Sc6O3N2 (C2/m)

Sc6O3N2 was modelled from Sc6N5 (C2/m; itself a constructed crystal) by replacing 60% of the N by O in an ordered pattern.

Method
Our DFT code relaxed the cell in r2SCAN, with our DFT code's soft PAW datasets, plane waves to 500 eV, Gaussian smearing of 0.1 eV. A copy was also relaxed with the hybrid HSE06 (our DFT code), PBEsol (our DFT code) and the machine-learned potential SevenNet-l3i5.

Computing times, on virtual CPUs of a shared AMD EPYC server
Method | k-points | One run
r2SCAN (our DFT code) | 7×7×7 | 94 s on 1 CPU
PBEsol (our DFT code) | 7×7×7 | 72 s on 1 CPU
r2SCAN (our DFT code, second run) | 7×7×7 | 58 s on 1 CPU
OFR2 (VASP) | 7×7×7 | not given
HSE06 (our DFT code) | 7×7×7 | 91 s on 6 CPUs
SevenNet-l3i5 | n/a | under 1 s on 1 CPU
One run is the wall time to compute the 11-atom cell from scratch, at fixed geometry with those k-points, plus any analysis of its bands, orbitals and charges, which differs between methods.

HSE06 tends to make a metal's bands too wide and its moments too large, so a GGA is often nearer to measurement. The density of states is a broadened average over interpolated bands, and can be 20% or more from the value at the Fermi level itself.

Properties
Property | r2SCAN | HSE06 | PBEsol | SevenNet-l3i5
Formation energy (eV/atom) | −2.597 | −2.455 | −2.518 | −2.389
Volume per atom (Å³) | 12.27 | 12.19 | 12.01 | 12.49
Bulk modulus (GPa) | 167 | n/a | 168 | 165
Density of states within 0.4 eV of E_F (states/eV per atom) | 0.36 | 0.30 | 0.35 | n/a
Shear modulus (GPa) | 111 | n/a | 114 | 79
Debye temperature from elasticity (K) | 729 | n/a | 736 | 623

It has no band gap in r2SCAN, and the states at the Fermi level are mainly Sc d. It has none in HSE06 either.

Stability
At 0 K, PBEsol finds no imaginary vibration at the zone centre. Its r2SCAN energy of mixing from Sc6N5 and Sc6O5 in the C2/m structure is −65 meV/atom.

Structure
The crystal is monoclinic, C2/m (No. 12), with a = 5.493 Å, b = 9.506 Å, c = 5.480 Å, β = 109.4°. Its sites are O 2a (0, 0, 0), 4h (0, 0.165, 1/2); N 4g (0, 0.333, 0); Sc 4i (0.749, 0, 0.236), 8j (0.245, 0.173, 0.242).